Relaxed surfaces of TlCd3O5F3H4 (P21)

Miller indices refer to the conventional cell with roughly a = 11.1 Å, b = 6.8 Å, c = 4.8 Å, beta = 88.6°. A slab's termination, or an adsorbate's site, needn't be the most stable one. Unless it was free, the lattice is the bulk crystal's, which may come from another functional.

A (100) slab (6 Cd, 6 F, 8 H, 10 O and 2 Tl atoms), relaxed in r2SCAN+rVV10 with the first 16 atoms held:
32
Lattice="4.7797 0 0 0 6.7594 0 0 0 24.3845" pbc="T T F"
F 0.944 5.914 9.912
O 1.019 2.53 10.058
H 0.237 2.543 10.64
Cd 2.255 0.842 10.772
Cd 2.258 4.217 10.819
H 4.331 5.884 10.813
O 3.58 5.922 11.437
F 3.646 2.514 11.571
O 1.385 0.831 12.84
O 1.136 4.227 12.861
H 2.219 0.823 13.39
Tl 4.708 5.912 13.449
Tl 0.071 2.532 13.647
H 2.561 4.203 13.706
O 3.644 0.847 14.235
O 3.395 4.211 14.256
O 0.727 0.817 7.104
F 1.112 4.217 7.296
H 1.648 0.786 7.404
Cd 4.559 5.875 7.962
Cd 4.678 2.529 8.101
H 2.511 4.189 8.126
F 3.168 0.837 8.702
O 3.33 4.207 8.68
F 0.985 5.886 15.612
O 1.154 2.514 15.756
Cd 2.531 0.817 16.176
H 0.346 2.482 16.336
Cd 2.459 4.211 16.316
F 3.719 2.513 17.035
H 4.288 5.893 16.969
O 3.357 5.91 17.237

A (201) slab (18 Cd, 18 F, 24 H, 30 O and 6 Tl atoms), relaxed in r2SCAN+rVV10:
96
Lattice="6.7594 0 0 0 14.476 0 0 0 25.1048" pbc="T T F"
H 2.649 0.05 6.721
H 2.422 7.481 6.854
H 3.925 4.716 7.302
H 4.217 11.727 7.328
O 2.647 13.886 7.438
O 2.475 6.737 7.46
F 5.997 0.594 7.618
F 5.792 7.909 7.718
O 4.171 4.536 8.221
O 4.332 11.524 8.264
F 0.71 11.692 8.349
O 0.707 4.21 8.354
Cd 0.883 13.965 8.716
Tl 5.927 2.874 8.821
Cd 0.745 6.688 8.751
Cd 5.925 10.024 8.789
Cd 4.304 14.088 8.801
Cd 4.153 6.804 8.86
Cd 2.521 10.555 9.037
Tl 2.48 3.225 9.064
O 4.163 1.875 9.322
O 1.019 8.973 9.331
O 0.975 1.605 9.575
F 4.072 8.974 9.563
O 5.877 6.424 10.237
O 5.958 13.608 10.213
H 1.031 8.866 10.302
H 5.907 12.643 10.38
F 2.582 13.749 10.378
H 5.886 5.471 10.461
F 2.477 6.514 10.463
H 0.977 1.481 10.574
F 5.893 11.01 10.93
H 4.166 1.561 10.963
F 5.877 3.841 11.016
H 2.498 4.985 11.004
H 2.559 12.222 10.951
O 2.532 11.257 11.136
O 2.544 4.013 11.176
H 4.079 8.707 11.188
O 4.214 1.452 11.956
F 0.866 8.688 12.031
O 0.885 1.282 12.17
O 4.164 8.627 12.161
Cd 5.89 7.237 12.384
Tl 5.941 14.452 12.401
Cd 0.828 10.879 12.488
Cd 4.215 10.911 12.544
Cd 0.835 3.564 12.56
Cd 4.208 3.597 12.617
Tl 2.561 0.024 12.704
Cd 2.51 7.239 12.721
O 0.784 5.849 12.944
O 4.265 13.194 12.935
F 4.246 5.788 13.073
O 0.834 13.024 13.148
H 0.699 5.769 13.917
O 5.924 10.463 13.929
O 5.912 3.219 13.969
H 5.877 9.491 14.101
F 2.497 10.635 14.089
H 0.786 12.915 14.141
H 5.938 2.254 14.154
F 2.513 3.466 14.175
H 4.357 12.995 14.531
F 5.857 7.962 14.642
H 2.506 9.005 14.644
F 5.961 0.727 14.727
H 2.527 1.833 14.725
H 4.411 5.61 14.803
O 2.579 0.867 14.892
O 2.497 8.052 14.867
F 0.692 5.502 15.542
O 4.354 12.87 15.529
O 4.399 5.503 15.773
O 0.783 12.601 15.783
Tl 5.86 11.251 16.041
Cd 5.9 3.921 16.067
Cd 0.774 7.672 16.245
Cd 0.924 0.388 16.304
Cd 2.545 4.452 16.316
Tl 2.547 11.602 16.283
Cd 4.262 0.511 16.388
Cd 4.125 7.788 16.354
F 4.09 2.784 16.756
O 0.953 2.952 16.841
O 4.087 10.266 16.751
O 0.791 9.94 16.883
F 2.413 6.567 17.387
F 2.618 13.882 17.487
O 5.855 7.739 17.644
O 6.026 0.59 17.667
H 0.838 2.749 17.777
H 0.546 9.76 17.802
H 5.802 6.995 18.251
H 6.028 14.426 18.384

A (100) slab (6 Cd, 6 F, 8 H, 10 O and 2 Tl atoms), relaxed in r2SCAN+rVV10 with the first 16 atoms held:
32
Lattice="4.7797 0 0 0 6.7594 0 0 0 24.2567" pbc="T T F"
F 1.134 5.894 9.885
O 1.2 2.543 10.019
Cd 2.522 0.838 10.637
H 0.449 2.504 10.643
Cd 2.525 4.222 10.684
H 4.543 5.923 10.816
O 3.761 5.91 11.398
F 3.836 2.534 11.544
O 1.384 0.827 12.686
F 1.484 4.226 12.687
H 2.168 0.8 13.259
Cd 0.071 5.907 13.376
Cd 0.227 2.527 13.566
H 2.91 4.18 13.683
F 3.594 0.847 14.254
O 3.694 4.207 14.256
O 1.272 0.905 7.05
O 1.036 4.284 7.212
H 2.131 0.878 7.54
Tl 4.769 5.954 7.856
Tl 0.087 2.551 7.987
H 2.488 4.217 8.017
O 3.597 0.839 8.539
O 3.317 4.193 8.584
F 1.089 5.92 15.462
O 1.228 2.548 15.657
Cd 2.485 0.857 16.236
H 0.406 2.552 16.215
Cd 2.565 4.23 16.203
H 4.362 5.955 16.732
F 3.786 2.52 16.972
O 3.469 5.944 17.112

A (20-1) slab (18 Cd, 18 F, 24 H, 30 O and 6 Tl atoms), relaxed in r2SCAN+rVV10:
96
Lattice="6.7594 0 0 0 14.8651 0 0 0 25.0863" pbc="T T F"
H 4.106 13.403 6.759
H 4.225 5.541 6.883
H 2.433 1.237 7.317
H 2.451 8.596 7.41
O 4.24 6.304 7.473
F 0.898 13.15 7.474
O 4.167 13.961 7.538
O 0.924 5.367 8.039
O 2.378 1.445 8.256
F 6.11 1.234 8.438
O 2.483 8.739 8.363
F 6.015 8.571 8.483
Cd 5.965 13.736 8.72
Cd 2.458 13.85 8.839
Cd 0.845 2.965 8.879
Cd 4.243 2.227 9.049
Tl 2.553 6.249 9.04
Tl 5.928 6.178 8.971
Cd 4.256 9.915 8.985
Cd 0.843 10.06 9.153
O 5.854 11.401 9.262
F 2.605 11.478 9.319
O 5.678 3.87 9.447
F 2.768 3.906 9.592
H 5.806 11.562 10.229
O 4.228 6.571 10.344
O 0.813 14.05 10.317
H 5.669 3.948 10.423
F 4.231 13.969 10.38
H 0.785 0.144 10.499
O 0.808 6.731 10.54
H 0.823 7.703 10.778
H 4.196 8.066 10.802
H 4.199 0.668 11.048
F 0.895 1.914 10.968
O 4.202 9.061 11.036
H 2.561 11.81 10.98
O 4.209 1.637 11.184
H 2.623 4.285 11.176
O 0.867 9.268 11.236
F 5.878 11.723 11.942
O 2.549 11.865 11.959
F 5.885 4.269 12.094
O 2.556 4.404 12.146
Cd 5.945 1.984 12.519
Tl 5.92 9.399 12.537
Tl 2.541 9.619 12.549
Cd 0.838 13.211 12.497
Cd 4.225 13.258 12.529
Cd 2.566 2.169 12.567
Cd 0.846 5.76 12.557
Cd 4.218 5.808 12.59
O 5.936 14.615 12.94
F 2.505 14.749 12.993
O 5.929 7.153 13.127
F 2.498 7.296 13.145
O 0.829 2.517 13.903
O 4.246 9.751 13.85
H 6.002 14.734 13.91
H 0.819 3.486 14.039
F 4.274 2.24 14.119
H 5.941 7.208 14.106
O 0.822 9.957 14.05
H 0.817 10.952 14.285
H 4.203 11.315 14.308
O 4.188 12.287 14.547
H 4.165 4.009 14.587
H 2.289 0.205 14.663
F 0.851 5.049 14.707
O 0.849 12.447 14.743
O 4.193 4.968 14.769
H 2.426 7.456 14.858
F 6.148 0.247 15.495
O 2.298 0.283 15.64
F 5.985 7.54 15.768
O 2.474 7.617 15.824
Cd 4.223 8.958 15.934
Cd 0.864 1.926 16.037
Tl 5.933 12.769 16.047
Cd 0.876 9.104 16.101
Tl 2.549 12.84 16.115
Cd 4.224 1.188 16.208
Cd 5.837 5.168 16.247
Cd 2.585 5.283 16.366
F 2.731 2.919 16.648
F 2.635 10.447 16.603
O 5.863 10.28 16.723
O 5.757 2.709 16.83
O 4.303 13.651 17.047
O 0.788 5.058 17.548
F 4.278 5.868 17.613
O 0.86 12.714 17.614
H 5.83 10.423 17.677
H 5.813 2.916 17.77
H 0.846 13.477 18.203
H 0.726 5.615 18.328

A (021) slab (24 Cd, 24 F, 32 H, 40 O and 8 Tl atoms), relaxed in r2SCAN+rVV10 with the first 64 atoms held:
128
Lattice="11.1301 0 0 0.2564 11.705 0 0 0 24.1038" pbc="T T F"
O 10.474 2.405 9.959
F 9.251 5.47 10.03
O 4.942 8.352 10.002
O 3.718 11.288 10.025
O 9.244 11.255 10.017
F 4.818 2.569 10.075
F 3.738 5.491 10.069
O 10.588 8.47 10.09
H 8.384 0.199 10.429
H 5.535 8.994 10.423
H 2.901 0.226 10.496
Cd 5.468 0.431 10.621
Tl 11.029 0.433 10.629
Cd 8.463 3.37 10.631
H 11.16 9.143 10.557
Cd 8.543 9.219 10.633
Cd 2.843 3.465 10.703
H 0.227 3.563 10.749
Tl 0.229 6.398 10.708
Cd 5.79 6.406 10.708
Cd 2.924 9.319 10.699
H 5.851 3.738 10.845
H 8.357 6.592 10.859
H 2.874 6.665 10.862
O 0.799 4.227 11.229
F 7.52 1.338 11.271
F 2.007 1.382 11.278
O 6.445 4.35 11.311
O 2.271 7.269 11.337
O 7.797 7.251 11.309
F 6.569 10.11 11.269
O 0.913 10.274 11.385
O 10.602 6.306 12.718
O 4.813 0.548 12.761
O 10.46 0.666 12.849
O 3.59 3.484 12.784
O 9.116 3.451 12.776
F 4.946 6.47 12.834
F 3.866 9.392 12.828
F 9.38 9.371 12.789
H 5.407 1.19 13.183
H 8.512 4.1 13.188
H 11.031 1.339 13.316
H 3.029 4.127 13.255
Cd 8.415 1.414 13.392
Cd 5.596 4.332 13.38
Tl 11.157 4.334 13.388
Cd 8.591 7.271 13.39
Cd 2.796 1.515 13.458
Cd 2.971 7.366 13.463
H 0.355 7.463 13.509
Tl 0.358 10.299 13.467
Cd 5.918 10.307 13.467
H 5.979 7.639 13.604
H 8.486 10.493 13.619
H 3.003 10.566 13.622
F 6.441 2.305 14.028
F 7.649 5.239 14.031
F 2.135 5.282 14.037
O 0.927 8.128 13.988
O 0.785 2.469 14.145
O 6.573 8.25 14.07
O 2.399 11.17 14.096
O 7.925 11.152 14.068
F 9.128 1.473 7.206
O 9.225 7.239 7.215
O 3.691 7.384 7.165
F 3.679 1.581 7.338
O 10.565 4.256 7.253
O 4.84 4.435 7.296
O 10.471 10.117 7.277
F 4.843 10.38 7.323
H 5.5 5.102 7.54
H 8.553 7.884 7.497
H 3.065 8.058 7.476
H 11.142 10.786 7.581
H 11.18 4.903 7.668
Tl 0.117 2.376 7.921
Cd 5.627 2.563 7.932
Cd 8.589 5.3 7.858
Cd 2.968 5.485 7.91
Tl 11.142 8.21 7.911
Cd 5.508 8.334 7.875
Cd 8.596 11.265 7.893
Cd 2.986 11.402 7.935
H 8.272 2.694 8.004
H 2.785 2.836 8.048
H 5.947 11.576 7.991
O 0.698 0.408 8.291
F 7.572 9.235 8.334
O 6.325 0.473 8.439
F 6.591 6.376 8.433
F 2.092 9.312 8.439
O 7.722 3.378 8.451
O 2.17 3.454 8.505
O 0.855 6.384 8.563
O 4.874 4.379 15.58
O 9.156 7.273 15.575
O 3.743 7.388 15.622
O 10.684 10.146 15.601
F 3.721 1.484 15.742
F 9.386 1.461 15.692
F 4.965 10.287 15.724
O 10.559 4.492 15.785
H 5.465 5.029 16.019
H 8.574 7.946 15.995
H 3.177 8.061 16.068
Cd 5.782 8.174 16.125
Cd 5.841 2.422 16.231
Tl 0.324 2.545 16.246
Cd 8.416 5.286 16.203
H 11.144 5.279 16.191
Cd 2.812 5.42 16.224
Tl 0.188 8.2 16.164
Cd 8.665 11.083 16.161
Cd 2.983 11.233 16.237
H 0.452 11.647 16.513
H 8.336 2.734 16.639
H 6.194 11.518 16.591
H 2.844 2.842 16.684
O 0.85 6.375 16.731
O 6.616 0.474 16.796
F 6.463 6.239 16.811
F 7.663 9.16 16.753
F 2.29 9.269 16.791
O 0.852 0.562 16.899
O 7.692 3.417 16.881
O 2.188 3.479 17.018

A (100) slab (6 Cd, 6 F, 8 H, 10 O and 2 Tl atoms), relaxed in r2SCAN+rVV10:
32
Lattice="4.7797 0 0 0 6.7594 0 0 0 25.3363" pbc="T T F"
H 3.163 5.115 7.544
O 2.864 4.216 7.736
F 3.409 0.905 7.808
Cd 4.366 2.816 7.819
F 0.916 5.791 9.123
O 1.065 2.37 9.259
Cd 2.351 0.641 9.747
H 4.395 5.758 9.917
H 0.383 2.271 9.957
Cd 2.188 4.16 9.996
O 3.62 5.776 10.545
F 3.64 2.43 10.622
O 1.367 0.762 11.853
O 1.169 4.126 12.019
H 2.198 0.753 12.412
Tl 4.733 5.828 12.551
Tl 0.047 2.448 12.785
H 2.582 4.133 12.924
O 3.611 0.747 13.317
O 3.413 4.142 13.483
F 1.14 5.809 14.714
O 1.16 2.396 14.792
Cd 2.591 0.781 15.34
H 0.385 2.378 15.419
H 4.397 5.65 15.379
Cd 2.428 4.02 15.59
O 3.715 5.75 16.077
F 3.863 2.411 16.213
F 1.37 4.285 17.528
Cd 0.414 6.196 17.517
O 1.916 0.837 17.6
H 1.617 1.735 17.792

A (100) slab (12 Cd, 12 F, 16 H, 20 O and 4 Tl atoms), relaxed in r2SCAN+rVV10 with the first 36 atoms held:
64
Lattice="4.7797 0 0 0 6.7594 0 0 0 35.5107" pbc="T T F"
O 3.58 5.922 11.437
F 3.646 2.514 11.571
O 1.385 0.831 12.84
O 1.136 4.227 12.861
H 2.219 0.823 13.39
Tl 4.708 5.912 13.449
Tl 0.071 2.532 13.647
H 2.561 4.203 13.706
O 3.644 0.847 14.235
O 3.395 4.211 14.256
F 1.134 5.894 15.525
O 1.2 2.543 15.659
Cd 2.522 0.838 16.277
H 0.449 2.504 16.283
Cd 2.525 4.222 16.325
H 4.543 5.923 16.457
O 3.761 5.91 17.038
F 3.836 2.534 17.185
O 1.384 0.827 18.326
F 1.484 4.226 18.328
H 2.168 0.8 18.899
Cd 0.071 5.907 19.016
Cd 0.227 2.527 19.206
H 2.91 4.18 19.323
F 3.594 0.847 19.895
O 3.694 4.207 19.896
F 1.243 5.914 21.038
O 1.317 2.53 21.184
H 0.535 2.543 21.766
Cd 2.553 0.842 21.898
Cd 2.556 4.217 21.945
H 4.629 5.884 21.939
O 3.878 5.922 22.563
F 3.945 2.514 22.697
O 1.683 0.831 23.966
O 1.435 4.227 23.987
O 0.751 0.815 7.135
F 1.135 4.215 7.311
H 1.677 0.79 7.42
Cd 4.593 5.872 7.992
Cd 4.7 2.529 8.124
H 2.535 4.191 8.125
F 3.175 0.834 8.682
O 3.351 4.207 8.685
F 0.953 5.899 9.975
O 1.018 2.545 10.09
Cd 2.273 0.848 10.745
H 0.246 2.556 10.693
Cd 2.276 4.215 10.822
H 4.356 5.88 10.837
H 2.544 0.836 24.5
Tl 0.228 5.911 24.612
Tl 0.36 2.542 24.783
H 2.834 4.207 24.807
O 3.896 0.864 25.316
O 3.658 4.216 25.388
F 1.248 5.898 26.763
O 1.426 2.517 26.892
Cd 2.82 0.826 27.282
Cd 2.732 4.215 27.445
H 0.62 2.485 27.474
H 4.556 5.897 28.118
F 3.993 2.518 28.165
O 3.62 5.92 28.364

A (201) slab (30 Cd, 30 F, 40 H, 50 O and 10 Tl atoms), relaxed in r2SCAN+rVV10 with the first 62 atoms held:
160
Lattice="6.7594 0 0 0 14.476 0 0 0 32.4521" pbc="T T F"
Cd 4.222 3.576 12.596
Tl 2.532 0.031 12.671
Cd 2.527 7.261 12.673
O 0.827 5.844 12.999
O 4.227 13.221 12.986
F 4.226 5.782 13.077
O 0.831 13.046 13.164
O 5.91 3.334 14.002
H 0.8 5.783 13.968
O 5.922 10.563 13.953
H 5.884 9.603 14.131
F 2.514 10.624 14.09
H 5.923 2.387 14.231
F 2.534 3.399 14.153
H 0.823 12.935 14.157
H 2.543 9.031 14.547
H 2.504 1.815 14.647
F 5.914 8.019 14.625
H 4.203 12.959 14.622
F 5.894 0.794 14.689
O 2.543 0.855 14.825
H 4.18 5.635 14.81
O 2.53 8.084 14.776
O 4.211 12.848 15.615
F 0.847 5.636 15.701
O 4.207 5.574 15.779
O 0.847 12.673 15.792
Cd 5.907 4.157 16.106
Tl 5.912 11.388 16.108
Cd 0.838 0.484 16.237
Cd 0.842 7.842 16.183
Cd 4.217 7.877 16.215
Cd 4.222 0.518 16.269
Cd 2.527 4.203 16.347
Tl 2.532 11.449 16.344
O 0.827 2.787 16.673
O 4.227 10.163 16.66
F 4.226 2.724 16.751
O 0.831 9.988 16.838
H 0.8 2.726 17.642
O 5.922 7.505 17.627
O 5.91 0.276 17.676
F 2.534 0.341 17.827
H 5.884 6.546 17.805
F 2.514 7.566 17.763
H 0.823 9.877 17.83
H 5.923 13.805 17.905
H 2.543 5.974 18.221
F 5.914 4.962 18.299
H 4.203 9.902 18.296
H 2.504 13.233 18.321
O 2.53 5.026 18.45
F 5.894 12.213 18.362
H 4.18 2.577 18.484
O 2.543 12.273 18.499
O 4.211 9.79 19.288
F 0.847 2.579 19.375
O 4.207 2.516 19.453
O 0.847 9.615 19.466
Cd 5.907 1.099 19.779
Tl 5.912 8.33 19.781
Cd 0.842 4.784 19.856
H 2.644 0.071 6.716
H 2.43 7.5 6.854
H 3.931 4.736 7.306
H 4.206 11.729 7.327
O 2.64 13.902 7.428
O 2.483 6.758 7.462
F 5.993 0.597 7.606
F 5.799 7.919 7.719
O 4.175 4.554 8.225
O 0.709 4.22 8.346
O 4.328 11.536 8.265
F 0.714 11.701 8.352
Cd 0.749 6.702 8.748
Cd 0.876 13.974 8.71
Tl 5.926 2.883 8.808
Cd 5.926 10.04 8.793
Cd 4.301 14.09 8.788
Cd 4.163 6.817 8.862
Tl 2.477 3.235 9.06
Cd 2.521 10.562 9.05
O 4.158 1.884 9.3
O 1.016 8.985 9.341
O 0.967 1.615 9.565
F 4.078 8.985 9.564
O 5.888 6.43 10.249
O 5.948 13.618 10.214
H 1.018 8.881 10.312
H 5.904 12.651 10.375
F 2.578 13.743 10.36
H 5.893 5.473 10.455
F 2.477 6.515 10.453
H 0.948 1.492 10.565
H 4.166 1.56 10.935
F 5.896 11.029 10.93
F 5.887 3.847 11.006
H 2.499 4.983 11.008
H 2.556 12.223 10.955
O 2.541 4.012 11.176
H 4.145 8.731 11.192
O 2.532 11.261 11.151
O 4.205 1.448 11.928
F 0.854 8.699 12.037
O 0.85 1.292 12.152
O 4.213 8.64 12.165
Cd 5.909 7.208 12.407
Tl 5.915 14.444 12.411
Cd 0.826 10.897 12.504
Cd 0.831 3.564 12.568
Cd 4.223 10.939 12.556
Cd 4.211 4.796 19.884
Cd 0.843 11.898 19.896
Cd 4.206 11.939 19.948
Cd 2.529 1.152 20.045
Tl 2.535 8.392 20.041
O 4.229 7.069 20.3
O 0.833 14.196 20.288
F 4.234 14.137 20.416
O 0.825 6.913 20.524
O 5.92 4.349 21.276
O 5.912 11.575 21.301
H 0.766 14.105 21.26
H 5.879 3.377 21.444
F 2.508 4.513 21.446
H 0.787 6.8 21.517
H 5.935 10.613 21.497
F 2.516 11.808 21.522
H 4.328 6.868 21.887
F 5.856 1.845 21.999
H 2.513 2.887 21.997
F 5.957 9.093 22.092
H 2.524 10.186 22.077
H 4.397 13.956 22.14
O 2.508 1.931 22.203
O 2.568 9.219 22.238
O 4.346 6.745 22.887
F 0.698 13.851 22.889
O 4.396 13.852 23.111
O 0.778 6.476 23.152
Tl 5.857 5.126 23.392
Cd 5.901 12.274 23.402
Cd 0.783 1.544 23.59
Tl 2.547 5.478 23.644
Cd 4.129 1.659 23.705
Cd 0.921 8.746 23.664
Cd 4.256 8.862 23.742
Cd 2.547 12.797 23.659
O 4.089 4.14 24.106
F 4.094 11.136 24.1
O 0.795 3.807 24.227
O 0.948 11.3 24.188
F 2.419 0.441 24.733
F 2.613 7.763 24.846
O 5.863 1.603 24.99
O 6.02 8.935 25.024
H 0.551 3.625 25.146
H 0.827 11.107 25.125
H 5.809 0.86 25.598
H 6.023 8.29 25.736
